Relaxed structures from a DFT study of MoO2I2 adsorbed on Mo(321)

They can include metastable forms and reference structures, such as a clean host or a free molecule. Learned potentials proposed many of the starting structures, and made any amorphous part.

A slab (I2Mo67O2), relaxed in rev-vdW-DF2 with the first 30 atoms held:
71
Lattice="9.9571 0 0 -1.9914 11.1768 0 0 0 25" pbc="T T F"
Mo 0 0 6
Mo 7.966 1.863 6
Mo 5.974 3.726 6
Mo 3.983 5.588 6
Mo 1.991 7.451 6
Mo 0 9.314 6
Mo 2.987 0.532 6.841
Mo 0.996 2.395 6.841
Mo 8.961 4.258 6.841
Mo 6.97 6.121 6.841
Mo 4.978 7.983 6.841
Mo 2.987 9.846 6.841
Mo 5.974 1.065 7.683
Mo 3.983 2.927 7.683
Mo 1.991 4.79 7.683
Mo 0 6.653 7.683
Mo 7.966 8.516 7.683
Mo 5.974 10.379 7.683
Mo 8.961 1.597 8.525
Mo 6.97 3.46 8.525
Mo 4.978 5.322 8.525
Mo 2.987 7.185 8.525
Mo 0.996 9.048 8.525
Mo -0.996 10.911 8.525
Mo 3.983 0.266 9.366
Mo 1.991 2.129 9.366
Mo 0 3.992 9.366
Mo 7.966 5.854 9.366
Mo 5.974 7.717 9.366
Mo 3.983 9.58 9.366
Mo 6.988 0.798 10.2
Mo 4.997 2.642 10.193
Mo 2.979 4.525 10.199
Mo 1.016 6.383 10.238
Mo -0.963 8.252 10.223
Mo 6.998 10.118 10.199
Mo 6.018 5.034 11.048
Mo 0.043 1.304 11.064
Mo 7.998 3.188 11.065
Mo 4.024 6.89 11.066
Mo 2.037 8.73 11.1
Mo 0.055 10.619 11.073
Mo 2.989 1.824 11.931
Mo 1.001 3.718 11.896
Mo -0.987 5.593 11.878
Mo 7.037 7.452 11.87
Mo 5.021 9.309 11.898
Mo 3.026 11.157 11.884
Mo 7.995 0.527 12.74
Mo 6.002 2.353 12.743
Mo 3.98 4.189 12.653
Mo 0.033 7.984 12.784
Mo 8.006 9.814 12.766
Mo 1.964 6.044 12.913
Mo 0.957 1.06 13.488
Mo 8.941 2.952 13.466
Mo 5.013 6.713 13.464
Mo 1.006 10.387 13.51
Mo 6.921 4.751 13.551
Mo 2.982 8.622 13.565
Mo 7.875 7.181 14.241
Mo 6.003 9.115 14.222
Mo 3.979 10.902 14.24
Mo 4.049 1.607 14.294
Mo -0.111 5.293 14.302
Mo 1.855 3.356 14.404
O 3.236 6.836 14.588
Mo 3.824 4.895 15.005
O 3.593 2.963 15.646
I 6.455 5.507 16.273
I 1.204 4.931 16.736

A slab (I2Mo67O2), relaxed in rev-vdW-DF2 with the first 30 atoms held:
71
Lattice="9.9571 0 0 -1.9914 11.1768 0 0 0 25" pbc="T T F"
Mo 0 0 6
Mo 7.966 1.863 6
Mo 5.974 3.726 6
Mo 3.983 5.588 6
Mo 1.991 7.451 6
Mo 0 9.314 6
Mo 2.987 0.532 6.841
Mo 0.996 2.395 6.841
Mo 8.961 4.258 6.841
Mo 6.97 6.121 6.841
Mo 4.978 7.983 6.841
Mo 2.987 9.846 6.841
Mo 5.974 1.065 7.683
Mo 3.983 2.927 7.683
Mo 1.991 4.79 7.683
Mo 0 6.653 7.683
Mo 7.966 8.516 7.683
Mo 5.974 10.379 7.683
Mo 8.961 1.597 8.525
Mo 6.97 3.46 8.525
Mo 4.978 5.322 8.525
Mo 2.987 7.185 8.525
Mo 0.996 9.048 8.525
Mo -0.996 10.911 8.525
Mo 3.983 0.266 9.366
Mo 1.991 2.129 9.366
Mo 0 3.992 9.366
Mo 7.966 5.854 9.366
Mo 5.974 7.717 9.366
Mo 3.983 9.58 9.366
Mo 6.995 0.794 10.218
Mo 5.005 2.662 10.212
Mo 3.006 4.515 10.204
Mo 1.012 6.379 10.197
Mo -0.979 8.25 10.223
Mo 6.99 10.106 10.223
Mo 0.027 10.62 11.044
Mo 0.049 1.301 11.069
Mo 8.006 3.166 11.072
Mo 6.007 5.048 11.074
Mo 4.019 6.91 11.069
Mo 2.032 8.755 11.058
Mo 3.023 1.844 11.9
Mo 1.012 3.704 11.909
Mo -0.994 5.577 11.877
Mo 6.978 7.443 11.887
Mo 5.022 9.295 11.922
Mo 3.024 11.163 11.89
Mo 4.016 4.23 12.748
Mo 2 6.101 12.723
Mo -0.022 7.947 12.722
Mo 8.002 0.524 12.769
Mo 5.992 2.373 12.764
Mo 7.969 9.815 12.785
Mo 0.997 1.083 13.492
Mo 8.948 2.899 13.489
Mo 7.008 4.848 13.479
Mo 2.957 8.506 13.526
Mo 0.957 10.438 13.47
Mo 4.996 6.631 13.589
Mo 5.982 9.012 14.245
Mo 3.925 10.922 14.206
Mo 3.952 1.639 14.251
Mo 2.019 3.482 14.293
Mo -0.076 5.238 14.324
Mo 8.028 7.225 14.347
Mo 1.765 6.88 15.246
O -0.29 6.95 15.516
O 1.519 4.881 15.626
I 1.931 9.65 16.086
I 4.377 6.655 16.335

A slab (I2Mo67O2), relaxed in rev-vdW-DF2 with the first 30 atoms held:
71
Lattice="9.9571 0 0 -1.9914 11.1768 0 0 0 25" pbc="T T F"
Mo 0 0 6
Mo 7.966 1.863 6
Mo 5.974 3.726 6
Mo 3.983 5.588 6
Mo 1.991 7.451 6
Mo 0 9.314 6
Mo 2.987 0.532 6.841
Mo 0.996 2.395 6.841
Mo 8.961 4.258 6.841
Mo 6.97 6.121 6.841
Mo 4.978 7.983 6.841
Mo 2.987 9.846 6.841
Mo 5.974 1.065 7.683
Mo 3.983 2.927 7.683
Mo 1.991 4.79 7.683
Mo 0 6.653 7.683
Mo 7.966 8.516 7.683
Mo 5.974 10.379 7.683
Mo 8.961 1.597 8.525
Mo 6.97 3.46 8.525
Mo 4.978 5.322 8.525
Mo 2.987 7.185 8.525
Mo 0.996 9.048 8.525
Mo -0.996 10.911 8.525
Mo 3.983 0.266 9.366
Mo 1.991 2.129 9.366
Mo 0 3.992 9.366
Mo 7.966 5.854 9.366
Mo 5.974 7.717 9.366
Mo 3.983 9.58 9.366
Mo 6.991 0.798 10.213
Mo 5.006 2.668 10.216
Mo 3.008 4.525 10.208
Mo 1.014 6.383 10.204
Mo -0.984 8.242 10.2
Mo 6.986 10.117 10.222
Mo 0.037 1.301 11.091
Mo 8 3.158 11.066
Mo 6.025 5.028 11.069
Mo 4.02 6.894 11.066
Mo 2.027 8.767 11.061
Mo 0.042 10.637 11.078
Mo 3.016 11.164 11.842
Mo 3.047 1.858 11.89
Mo 1.027 3.719 11.897
Mo -0.98 5.559 11.917
Mo 6.984 7.455 11.937
Mo 4.993 9.307 11.891
Mo 0.032 7.9 12.722
Mo 8.006 9.774 12.742
Mo 7.969 0.486 12.823
Mo 5.998 2.372 12.771
Mo 4.019 4.268 12.759
Mo 2.004 6.078 12.764
Mo 1.005 1.155 13.549
Mo 8.924 2.949 13.53
Mo 6.955 4.817 13.488
Mo 4.944 6.638 13.489
Mo 2.934 8.547 13.471
Mo 0.973 10.33 13.523
Mo 4.035 1.585 14.186
Mo 1.956 3.45 14.226
Mo -0.06 5.351 14.253
Mo 7.991 7.299 14.318
Mo 3.928 10.907 14.286
Mo 5.758 8.909 14.366
O -0.772 10.567 14.571
Mo 7.282 10.876 15.155
O 7.438 8.813 15.548
I 0.011 2.297 16.237
I 4.985 10.562 16.837

A slab (I2Mo67O2), relaxed in rev-vdW-DF2 with the first 30 atoms held:
71
Lattice="9.9571 0 0 -1.9914 11.1768 0 0 0 25" pbc="T T F"
Mo 0 0 6
Mo 7.966 1.863 6
Mo 5.974 3.726 6
Mo 3.983 5.588 6
Mo 1.991 7.451 6
Mo 0 9.314 6
Mo 2.987 0.532 6.841
Mo 0.996 2.395 6.841
Mo 8.961 4.258 6.841
Mo 6.97 6.121 6.841
Mo 4.978 7.983 6.841
Mo 2.987 9.846 6.841
Mo 5.974 1.065 7.683
Mo 3.983 2.927 7.683
Mo 1.991 4.79 7.683
Mo 0 6.653 7.683
Mo 7.966 8.516 7.683
Mo 5.974 10.379 7.683
Mo 8.961 1.597 8.525
Mo 6.97 3.46 8.525
Mo 4.978 5.322 8.525
Mo 2.987 7.185 8.525
Mo 0.996 9.048 8.525
Mo -0.996 10.911 8.525
Mo 3.983 0.266 9.366
Mo 1.991 2.129 9.366
Mo 0 3.992 9.366
Mo 7.966 5.854 9.366
Mo 5.974 7.717 9.366
Mo 3.983 9.58 9.366
Mo 6.992 0.802 10.209
Mo 5 2.66 10.211
Mo 3.003 4.521 10.209
Mo 1.014 6.386 10.226
Mo -0.986 8.246 10.189
Mo 6.993 10.119 10.223
Mo 2.017 8.765 11.036
Mo 0.054 1.305 11.075
Mo 8.014 3.167 11.069
Mo 6.013 5.045 11.063
Mo 4.014 6.894 11.075
Mo 0.043 10.605 11.074
Mo 3.017 1.827 11.921
Mo 1.031 3.714 11.928
Mo -0.987 5.589 11.891
Mo 6.976 7.463 11.875
Mo 5.024 9.313 11.883
Mo 3.02 11.161 11.915
Mo 4.037 4.218 12.749
Mo 7.989 9.838 12.743
Mo 7.979 0.519 12.77
Mo 6 2.366 12.762
Mo 2.066 6.087 12.79
Mo -0.01 7.964 12.772
Mo 0.994 1.096 13.498
Mo 8.938 2.926 13.488
Mo 6.948 4.821 13.47
Mo 5.02 6.63 13.507
Mo 2.996 8.566 13.493
Mo 0.992 10.366 13.593
Mo 3.953 1.601 14.248
Mo 5.976 9.026 14.228
Mo 3.973 10.975 14.245
Mo 2.037 3.523 14.255
Mo -0.171 5.315 14.271
Mo 7.938 7.239 14.389
O 1.759 5.541 14.953
Mo 1.046 7.532 15.099
O -0.734 6.676 15.78
I 4.004 7.736 16.032
I 0.32 9.936 16.295
